Relaxed surfaces of Ho6TaO12 (R-3)

Miller indices refer to the conventional cell with roughly a = 9.8 Å, c = 9.3 Å. A slab's termination, or an adsorbate's site, needn't be the most stable one. Unless it was free, the lattice is the bulk crystal's, which may come from another functional.

A (0001) slab with H added as an adsorbate (1 H, 36 Ho, 72 O and 6 Ta atoms, net moment 1.6 μB), relaxed in RPBE with the first 70 atoms held:
115
Lattice="9.8044 0 0 -0.0813 17.2388 0 0 0 23.7226" pbc="T T F"
O 1.694 0.402 6.553
O 8.554 1.323 6.567
O 4.302 6.902 6.559
O 6.555 9.021 6.553
O 3.611 9.942 6.567
O 9.163 15.521 6.559
O 7.784 5.455 6.842
O 2.841 14.074 6.842
O 1.205 4.185 6.902
O 0.663 7.61 6.853
O 6.066 12.804 6.902
O 5.525 16.23 6.853
Ta 9.763 0.006 7.365
Ho 8.885 3.57 7.357
Ho 2.236 6.196 7.386
Ho 8.268 7.568 7.359
Ta 4.82 8.626 7.365
Ho 3.942 12.19 7.357
Ho 7.098 14.815 7.386
Ho 3.325 16.187 7.359
Ho 6.426 0.94 7.73
Ho 2.417 2.399 7.743
Ho 5.699 5.228 7.688
Ho 1.483 9.559 7.73
Ho 7.279 11.018 7.743
Ho 0.756 13.847 7.688
O 3.593 4.398 7.932
O 8.454 13.018 7.932
O 4.123 1.011 8.016
O 6.778 3.15 7.983
O 8.984 9.631 8.016
O 1.835 11.77 7.983
O 0.47 1.631 8.623
O 6.024 7.3 8.579
O 3.116 8.206 8.595
O 5.332 10.25 8.623
O 1.081 15.92 8.579
O 7.978 16.826 8.595
O 9.058 4.15 9.527
O 8.704 7.124 9.549
O 4.115 12.77 9.527
O 3.761 15.743 9.549
O 1.643 5.956 9.566
O 6.505 14.575 9.566
O 6.14 1.213 9.94
O 5.564 4.805 9.904
O 1.197 9.833 9.94
O 0.621 13.425 9.904
O 2.814 2.573 9.952
O 7.675 11.192 9.952
Ho 4.041 0.695 10.397
Ho 7.085 3.244 10.401
Ho 8.903 9.315 10.397
Ho 2.142 11.864 10.401
Ho 3.357 4.659 10.45
Ho 8.219 13.279 10.45
Ta 9.727 5.736 10.611
Ta 4.784 14.356 10.611
Ho 0.747 2.159 10.826
Ho 6.293 6.814 10.772
Ho 2.565 8.229 10.821
Ho 5.609 10.778 10.826
Ho 1.35 15.433 10.772
Ho 7.426 16.848 10.821
O 1.975 0.281 11.271
O 8.453 1.64 11.283
O 4.087 6.668 11.319
O 6.837 8.9 11.271
O 3.51 10.26 11.283
O 8.948 15.287 11.319
O 0.951 4.35 11.674
O 8.008 5.517 11.66
O 0.591 7.327 11.695
O 5.81 12.969 11.673
O 3.083 14.156 11.674
O 5.456 15.942 11.707
O 4.314 1.135 12.648
O 6.517 3.254 12.617
O 3.638 4.154 12.641
O 9.17 9.853 12.598
O 1.615 11.915 12.645
O 8.504 12.784 12.642
O 0.684 1.839 13.209
O 2.883 8.32 13.241
O 5.531 10.468 13.213
O 6.05 7.073 13.292
O 1.16 15.647 13.281
O 7.78 16.965 13.252
Ho 2.312 0.429 13.469
Ho 8.181 1.931 13.491
Ho 3.957 6.242 13.53
Ho 7.225 9.063 13.479
Ho 3.237 10.527 13.498
Ho 8.85 14.894 13.508
Ho 7.422 5.296 13.842
Ho 2.382 13.816 13.805
Ho 5.709 16.586 13.837
Ta 4.833 2.846 13.866
Ho 1.389 3.903 13.864
Ho 0.771 7.898 13.869
Ta 9.661 11.453 13.865
Ho 6.24 12.549 13.865
O 8.459 7.295 14.327
O 8.994 3.876 14.368
O 1.877 6.018 14.382
O 4.046 12.49 14.379
O 6.732 14.656 14.365
O 1.093 10.145 14.646
O 6.068 1.548 14.665
O 3.099 2.451 14.679
O 5.352 4.559 14.672
O 7.947 11.069 14.689
O 0.39 13.17 14.685
O 3.584 15.979 14.712
H 3.587 15.961 15.683

A (0001) slab (36 Ho, 72 O and 6 Ta atoms), relaxed in RPBE with the first 70 atoms held:
114
Lattice="9.8044 0 0 -0.0813 17.2388 0 0 0 23.7226" pbc="T T F"
O 1.694 0.402 6.553
O 8.554 1.323 6.567
O 4.302 6.902 6.559
O 6.555 9.021 6.553
O 3.611 9.942 6.567
O 9.163 15.521 6.559
O 7.784 5.455 6.842
O 2.841 14.074 6.842
O 1.205 4.185 6.902
O 0.663 7.61 6.853
O 6.066 12.804 6.902
O 5.525 16.23 6.853
Ta 9.763 0.006 7.365
Ho 8.885 3.57 7.357
Ho 2.236 6.196 7.386
Ho 8.268 7.568 7.359
Ta 4.82 8.626 7.365
Ho 3.942 12.19 7.357
Ho 7.098 14.815 7.386
Ho 3.325 16.187 7.359
Ho 6.426 0.94 7.73
Ho 2.417 2.399 7.743
Ho 5.699 5.228 7.688
Ho 1.483 9.559 7.73
Ho 7.279 11.018 7.743
Ho 0.756 13.847 7.688
O 3.593 4.398 7.932
O 8.454 13.018 7.932
O 4.123 1.011 8.016
O 6.778 3.15 7.983
O 8.984 9.631 8.016
O 1.835 11.77 7.983
O 0.47 1.631 8.623
O 6.024 7.3 8.579
O 3.116 8.206 8.595
O 5.332 10.25 8.623
O 1.081 15.92 8.579
O 7.978 16.826 8.595
O 9.058 4.15 9.527
O 8.704 7.124 9.549
O 4.115 12.77 9.527
O 3.761 15.743 9.549
O 1.643 5.956 9.566
O 6.505 14.575 9.566
O 6.14 1.213 9.94
O 5.564 4.805 9.904
O 1.197 9.833 9.94
O 0.621 13.425 9.904
O 2.814 2.573 9.952
O 7.675 11.192 9.952
Ho 4.041 0.695 10.397
Ho 7.085 3.244 10.401
Ho 8.903 9.315 10.397
Ho 2.142 11.864 10.401
Ho 3.357 4.659 10.45
Ho 8.219 13.279 10.45
Ta 9.727 5.736 10.611
Ta 4.784 14.356 10.611
Ho 0.747 2.159 10.826
Ho 6.293 6.814 10.772
Ho 2.565 8.229 10.821
Ho 5.609 10.778 10.826
Ho 1.35 15.433 10.772
Ho 7.426 16.848 10.821
O 1.975 0.281 11.271
O 8.453 1.64 11.283
O 4.087 6.668 11.319
O 6.837 8.9 11.271
O 3.51 10.26 11.283
O 8.948 15.287 11.319
O 0.946 4.349 11.675
O 8.006 5.516 11.656
O 0.59 7.325 11.694
O 5.806 12.969 11.675
O 3.063 14.137 11.656
O 5.452 15.944 11.693
O 4.317 1.22 12.602
O 6.533 3.265 12.628
O 3.627 4.171 12.643
O 9.178 9.842 12.6
O 1.59 11.887 12.629
O 8.489 12.792 12.643
O 0.664 1.843 13.207
O 2.869 8.322 13.239
O 5.526 10.461 13.208
O 7.729 16.941 13.238
O 6.055 7.076 13.292
O 1.112 15.697 13.292
Ho 2.368 0.456 13.479
Ho 8.166 1.912 13.494
Ho 3.948 6.244 13.535
Ho 7.229 9.076 13.478
Ho 3.223 10.533 13.494
Ho 8.808 14.863 13.536
Ho 7.411 5.274 13.837
Ho 2.465 13.893 13.836
Ta 4.827 2.847 13.859
Ho 1.376 3.904 13.865
Ho 0.764 7.903 13.864
Ta 9.687 11.467 13.858
Ho 6.234 12.523 13.866
Ho 5.624 16.523 13.862
O 8.441 7.288 14.32
O 3.496 15.907 14.319
O 8.985 3.862 14.372
O 1.865 6.019 14.379
O 4.04 12.482 14.372
O 6.725 14.638 14.379
O 6.036 1.531 14.658
O 3.092 2.452 14.671
O 5.345 4.571 14.663
O 1.094 10.151 14.655
O 7.953 11.072 14.672
O 0.4 13.192 14.664

A (0001) slab with N added as an adsorbate (36 Ho, 1 N, 72 O and 6 Ta atoms), relaxed in RPBE with the first 70 atoms held:
115
Lattice="9.8044 0 0 -0.0813 17.2388 0 0 0 23.7226" pbc="T T F"
O 1.694 0.402 6.553
O 8.554 1.323 6.567
O 4.302 6.902 6.559
O 6.555 9.021 6.553
O 3.611 9.942 6.567
O 9.163 15.521 6.559
O 7.784 5.455 6.842
O 2.841 14.074 6.842
O 1.205 4.185 6.902
O 0.663 7.61 6.853
O 6.066 12.804 6.902
O 5.525 16.23 6.853
Ta 9.763 0.006 7.365
Ho 8.885 3.57 7.357
Ho 2.236 6.196 7.386
Ho 8.268 7.568 7.359
Ta 4.82 8.626 7.365
Ho 3.942 12.19 7.357
Ho 7.098 14.815 7.386
Ho 3.325 16.187 7.359
Ho 6.426 0.94 7.73
Ho 2.417 2.399 7.743
Ho 5.699 5.228 7.688
Ho 1.483 9.559 7.73
Ho 7.279 11.018 7.743
Ho 0.756 13.847 7.688
O 3.593 4.398 7.932
O 8.454 13.018 7.932
O 4.123 1.011 8.016
O 6.778 3.15 7.983
O 8.984 9.631 8.016
O 1.835 11.77 7.983
O 0.47 1.631 8.623
O 6.024 7.3 8.579
O 3.116 8.206 8.595
O 5.332 10.25 8.623
O 1.081 15.92 8.579
O 7.978 16.826 8.595
O 9.058 4.15 9.527
O 8.704 7.124 9.549
O 4.115 12.77 9.527
O 3.761 15.743 9.549
O 1.643 5.956 9.566
O 6.505 14.575 9.566
O 6.14 1.213 9.94
O 5.564 4.805 9.904
O 1.197 9.833 9.94
O 0.621 13.425 9.904
O 2.814 2.573 9.952
O 7.675 11.192 9.952
Ho 4.041 0.695 10.397
Ho 7.085 3.244 10.401
Ho 8.903 9.315 10.397
Ho 2.142 11.864 10.401
Ho 3.357 4.659 10.45
Ho 8.219 13.279 10.45
Ta 9.727 5.736 10.611
Ta 4.784 14.356 10.611
Ho 0.747 2.159 10.826
Ho 6.293 6.814 10.772
Ho 2.565 8.229 10.821
Ho 5.609 10.778 10.826
Ho 1.35 15.433 10.772
Ho 7.426 16.848 10.821
O 1.975 0.281 11.271
O 8.453 1.64 11.283
O 4.087 6.668 11.319
O 6.837 8.9 11.271
O 3.51 10.26 11.283
O 8.948 15.287 11.319
O 0.924 4.376 11.687
O 8.009 5.537 11.665
O 0.586 7.373 11.735
O 5.826 12.971 11.676
O 3.074 14.137 11.701
O 5.453 15.932 11.701
O 4.292 1.225 12.606
O 6.536 3.25 12.627
O 3.601 4.161 12.648
O 1.55 11.834 12.554
O 8.488 12.661 12.753
O 9.085 9.762 12.873
O 0.667 1.866 13.21
O 7.774 16.951 13.239
O 2.956 8.368 13.267
O 5.568 10.507 13.251
O 1.063 15.701 13.302
O 6.208 7.01 13.442
Ho 7.046 9.03 13.446
Ho 2.326 0.411 13.488
Ho 8.228 1.867 13.485
Ho 3.98 6.205 13.544
Ho 3.312 10.58 13.502
Ho 8.812 14.943 13.515
Ho 7.229 5.003 13.743
Ta 0.118 11.553 13.736
Ho 0.995 8.001 13.847
Ta 4.734 2.773 13.883
Ho 1.336 3.922 13.88
Ho 6.119 12.676 13.863
Ho 2.552 14.157 13.936
Ho 5.629 16.573 13.892
O 4.01 12.544 14.338
O 8.96 3.913 14.392
O 1.862 6.066 14.38
O 6.724 14.678 14.393
O 3.576 16.005 14.414
O 6.017 1.537 14.672
O 3.045 2.424 14.717
O 5.257 4.519 14.677
O 1.224 10.213 14.662
O 0.494 13.159 14.698
O 7.775 11.151 15.177
O 7.755 9.136 15.915
N 7.759 10.349 16.225
